Relaxed structures from a DFT study of the reaction C3H8(g) → CH(CH3)2* + H* (dissociative adsorption; CH(CH3)2 goes to the Si atom and H to the C atom) at two bonded surface atoms (bare Si and bare C) on otherwise H-covered 4H-SiC(11-20)

They can include metastable forms and reference structures, such as a clean host or a free molecule. Learned potentials proposed many of the starting structures, and made any amorphous part.

A slab (C43H38Si40), relaxed in r2SCAN+rVV10 with the first 32 atoms held:
121
Lattice="10.6518 0 0 0 10.0684 0 0 0 25" pbc="T T F"
H 0.185 2.021 6
H 5.511 2.021 6
H 3.736 4.538 6
H 9.062 4.538 6
H 1.59 7.055 6
H 6.916 7.055 6
H 3.365 9.572 6
H 8.691 9.572 6
H 3.172 2.25 6.335
H 8.498 2.25 6.335
H 1.397 4.767 6.335
H 6.723 4.767 6.335
H 3.929 7.284 6.335
H 9.255 7.284 6.335
H 0.379 9.801 6.335
H 5.704 9.801 6.335
Si 2.663 0 7.217
Si 7.989 0 7.217
C 2.663 1.89 7.217
C 7.989 1.89 7.217
Si 0.888 2.517 7.217
Si 6.213 2.517 7.217
C 0.888 4.407 7.217
C 6.213 4.407 7.217
Si 4.438 5.034 7.217
Si 9.764 5.034 7.217
C 4.438 6.924 7.217
C 9.764 6.924 7.217
Si 0.888 7.551 7.217
Si 6.213 7.551 7.217
C 0.888 9.441 7.217
C 6.213 9.441 7.217
Si 5.318 0.004 8.74
Si 10.641 0.004 8.738
C 5.325 1.895 8.742
C 10.651 1.895 8.743
Si 3.556 2.516 8.739
Si 8.879 2.521 8.74
C 3.55 4.399 8.746
C 8.882 4.402 8.744
Si 1.779 5.039 8.741
Si 7.112 5.037 8.738
C 1.776 6.929 8.744
C 7.102 6.929 8.743
Si 3.546 7.556 8.737
Si 8.871 7.555 8.74
C 3.546 9.436 8.745
C 8.872 9.436 8.745
Si 2.654 0.002 10.277
Si 7.983 0.004 10.28
C 2.662 1.894 10.273
C 7.991 1.896 10.276
Si 0.888 2.52 10.279
Si 6.217 2.523 10.281
C 0.888 4.407 10.275
C 6.232 4.411 10.27
Si 4.461 5.036 10.258
Si 9.762 5.036 10.283
C 4.437 6.927 10.276
C 9.76 6.929 10.277
Si 0.879 7.555 10.277
Si 6.216 7.554 10.283
C 0.881 9.441 10.275
C 6.209 9.438 10.273
Si 5.32 0.005 11.809
Si 10.64 0.004 11.812
C 5.325 1.884 11.811
C 10.649 1.893 11.816
Si 3.564 2.504 11.807
Si 8.877 2.525 11.816
C 3.526 4.392 11.825
C 8.883 4.403 11.822
Si 1.765 5.043 11.814
C 1.773 6.928 11.817
C 7.103 6.931 11.821
Si 3.534 7.566 11.8
Si 8.87 7.557 11.814
C 3.546 9.439 11.816
C 8.872 9.44 11.819
Si 7.109 5.035 11.858
Si 4.646 5.101 13.094
Si 2.653 0.012 13.34
Si 7.975 0.025 13.341
C 2.646 1.885 13.317
C 7.965 1.892 13.319
Si 0.893 2.526 13.335
Si 6.222 2.575 13.335
C 0.862 4.389 13.317
C 6.211 4.392 13.319
C 4.463 6.913 13.303
C 9.778 6.919 13.326
Si 0.873 7.561 13.338
C 0.908 9.422 13.315
C 6.231 9.425 13.314
Si 9.756 5.043 13.358
Si 6.232 7.564 13.357
H 3.17 2.247 14.209
H 8.468 2.269 14.217
H 1.38 4.745 14.218
H 3.94 7.192 14.225
H 9.266 7.293 14.22
H 0.392 9.771 14.22
H 5.72 9.783 14.217
H 0.208 2.055 14.578
H 5.52 2.07 14.56
H 9.096 4.574 14.605
H 1.573 7.096 14.577
H 6.901 7.124 14.61
H 3.341 9.615 14.581
H 8.661 9.622 14.581
H 3.699 4.372 14.934
C 3.552 4.632 16.011
H 2.915 5.522 16.004
H 5.41 5.759 16.126
H 1.869 3.254 16.201
H 3.44 2.561 16.633
H 5.559 4.068 16.578
C 4.901 4.938 16.632
C 2.831 3.467 16.671
H 2.643 3.695 17.723
H 4.775 5.207 17.684

A slab (C43H38Si40), relaxed in r2SCAN+rVV10 with the first 32 atoms held:
121
Lattice="10.6518 0 0 0 10.0684 0 0 0 25" pbc="T T F"
H 0.185 2.021 6
H 5.511 2.021 6
H 3.736 4.538 6
H 9.062 4.538 6
H 1.59 7.055 6
H 6.916 7.055 6
H 3.365 9.572 6
H 8.691 9.572 6
H 3.172 2.25 6.335
H 8.498 2.25 6.335
H 1.397 4.767 6.335
H 6.723 4.767 6.335
H 3.929 7.284 6.335
H 9.255 7.284 6.335
H 0.379 9.801 6.335
H 5.704 9.801 6.335
Si 2.663 0 7.217
Si 7.989 0 7.217
C 2.663 1.89 7.217
C 7.989 1.89 7.217
Si 0.888 2.517 7.217
Si 6.213 2.517 7.217
C 0.888 4.407 7.217
C 6.213 4.407 7.217
Si 4.438 5.034 7.217
Si 9.764 5.034 7.217
C 4.438 6.924 7.217
C 9.764 6.924 7.217
Si 0.888 7.551 7.217
Si 6.213 7.551 7.217
C 0.888 9.441 7.217
C 6.213 9.441 7.217
Si 5.319 0.004 8.74
Si 10.641 0.004 8.738
C -0.001 1.895 8.743
C 5.326 1.895 8.742
Si 3.556 2.516 8.739
Si 8.879 2.521 8.74
C 3.55 4.399 8.746
C 8.882 4.402 8.744
Si 1.779 5.039 8.74
Si 7.112 5.037 8.739
C 1.776 6.929 8.744
C 7.102 6.928 8.743
Si 3.546 7.556 8.736
Si 8.871 7.555 8.739
C 3.546 9.436 8.745
C 8.872 9.436 8.745
Si 2.654 0.003 10.277
Si 7.983 0.004 10.28
C 2.662 1.895 10.275
C 7.991 1.895 10.275
Si 0.888 2.52 10.279
Si 6.217 2.523 10.281
C 0.887 4.407 10.274
C 6.231 4.411 10.272
Si 4.461 5.036 10.258
Si 9.761 5.036 10.283
C 4.437 6.928 10.274
C 9.761 6.929 10.277
Si 0.879 7.555 10.276
Si 6.216 7.553 10.282
C 0.881 9.441 10.275
C 6.209 9.438 10.273
Si 5.321 0.006 11.809
Si 10.641 0.004 11.812
C 5.325 1.884 11.811
C 10.65 1.892 11.816
Si 3.564 2.504 11.809
Si 8.878 2.525 11.815
C 3.525 4.392 11.826
C 8.881 4.403 11.823
Si 1.764 5.043 11.812
C 1.774 6.929 11.816
C 7.104 6.93 11.822
Si 3.535 7.568 11.797
Si 8.871 7.557 11.814
C 3.546 9.441 11.816
C 8.873 9.439 11.819
Si 7.107 5.034 11.862
Si 4.645 5.104 13.092
Si 2.655 0.012 13.341
Si 7.976 0.025 13.34
C 2.647 1.887 13.322
C 7.967 1.892 13.317
Si 0.892 2.527 13.335
Si 6.223 2.572 13.336
C 0.86 4.39 13.313
C 6.207 4.391 13.328
C 4.465 6.916 13.298
C 9.78 6.919 13.326
Si 0.876 7.56 13.338
C 0.91 9.421 13.316
C 6.231 9.426 13.313
Si 9.756 5.043 13.357
Si 6.233 7.566 13.355
H 3.169 2.255 14.214
H 8.469 2.27 14.216
H 1.372 4.747 14.216
H 3.944 7.197 14.22
H 9.268 7.294 14.22
H 0.391 9.769 14.22
H 5.721 9.782 14.218
H 0.207 2.058 14.578
H 5.53 2.052 14.557
H 9.099 4.574 14.606
H 1.581 7.091 14.574
H 6.902 7.125 14.608
H 3.343 9.609 14.58
H 8.661 9.622 14.58
H 3.485 4.688 14.955
H 4.28 3.555 16.029
C 3.69 4.476 16.031
H 5.439 5.756 16.075
H 1.783 3.443 16.28
C 4.503 5.615 16.619
H 3.94 6.552 16.6
C 2.353 4.263 16.723
H 1.74 5.166 16.677
H 4.749 5.401 17.661
H 2.512 4.025 17.777

A slab (C43H38Si40), relaxed in r2SCAN+rVV10 with the first 32 atoms held:
121
Lattice="10.6518 0 0 0 10.0684 0 0 0 25" pbc="T T F"
H 0.185 2.021 6
H 5.511 2.021 6
H 3.736 4.538 6
H 9.062 4.538 6
H 1.59 7.055 6
H 6.916 7.055 6
H 3.365 9.572 6
H 8.691 9.572 6
H 3.172 2.25 6.335
H 8.498 2.25 6.335
H 1.397 4.767 6.335
H 6.723 4.767 6.335
H 3.929 7.284 6.335
H 9.255 7.284 6.335
H 0.379 9.801 6.335
H 5.704 9.801 6.335
Si 2.663 0 7.217
Si 7.989 0 7.217
C 2.663 1.89 7.217
C 7.989 1.89 7.217
Si 0.888 2.517 7.217
Si 6.213 2.517 7.217
C 0.888 4.407 7.217
C 6.213 4.407 7.217
Si 4.438 5.034 7.217
Si 9.764 5.034 7.217
C 4.438 6.924 7.217
C 9.764 6.924 7.217
Si 0.888 7.551 7.217
Si 6.213 7.551 7.217
C 0.888 9.441 7.217
C 6.213 9.441 7.217
Si 5.319 0.004 8.74
Si 10.641 0.004 8.738
C -0.001 1.895 8.743
C 5.326 1.895 8.742
Si 3.556 2.515 8.739
Si 8.88 2.521 8.741
C 3.55 4.398 8.746
C 8.882 4.402 8.744
Si 1.779 5.039 8.741
Si 7.113 5.037 8.738
C 1.776 6.929 8.744
C 7.102 6.929 8.743
Si 3.545 7.556 8.737
Si 8.871 7.555 8.74
C 3.546 9.436 8.745
C 8.872 9.436 8.745
Si 2.654 0.003 10.277
Si 7.984 0.003 10.281
C 2.662 1.894 10.274
C 7.991 1.895 10.276
Si 0.888 2.519 10.28
Si 6.217 2.523 10.281
C 0.887 4.407 10.276
C 6.231 4.411 10.271
Si 4.461 5.036 10.256
Si 9.761 5.036 10.283
C 4.437 6.928 10.274
C 9.761 6.929 10.276
Si 0.879 7.555 10.277
Si 6.217 7.554 10.282
C 0.881 9.441 10.275
C 6.209 9.438 10.273
Si 5.32 0.005 11.809
Si 10.641 0.004 11.813
C 5.325 1.884 11.811
C 10.65 1.892 11.818
Si 3.563 2.502 11.809
Si 8.878 2.524 11.815
C 3.525 4.391 11.825
C 8.881 4.402 11.822
Si 1.763 5.044 11.814
C 1.773 6.929 11.817
C 7.104 6.93 11.821
Si 3.534 7.569 11.798
Si 8.871 7.557 11.815
C 3.546 9.441 11.816
C 8.873 9.439 11.819
Si 7.109 5.035 11.859
Si 4.652 5.107 13.077
Si 2.655 0.012 13.342
Si 7.976 0.024 13.341
C 2.647 1.887 13.321
C 7.967 1.891 13.317
Si 0.892 2.526 13.339
Si 6.223 2.57 13.336
C 0.859 4.389 13.316
C 6.209 4.389 13.324
C 4.465 6.914 13.297
C 9.779 6.918 13.326
Si 0.876 7.56 13.34
C 0.91 9.421 13.317
C 6.231 9.426 13.313
Si 9.755 5.043 13.357
Si 6.234 7.565 13.357
H 3.167 2.257 14.213
H 8.469 2.268 14.216
H 1.369 4.743 14.222
H 3.944 7.187 14.222
H 9.268 7.293 14.221
H 0.393 9.77 14.221
H 5.721 9.783 14.217
H 0.209 2.058 14.582
H 5.529 2.057 14.559
H 9.094 4.574 14.603
H 1.578 7.091 14.576
H 6.903 7.123 14.608
H 3.344 9.608 14.58
H 8.662 9.622 14.58
H 3.388 4.678 15.084
H 5.538 5.534 16.017
C 3.668 4.491 16.135
H 4.097 3.487 16.179
H 4.201 6.529 16.575
H 2.731 4.494 16.697
C 4.648 5.532 16.653
C 5.049 5.264 18.097
H 5.524 4.284 18.191
H 5.758 6.011 18.456
H 4.181 5.277 18.76
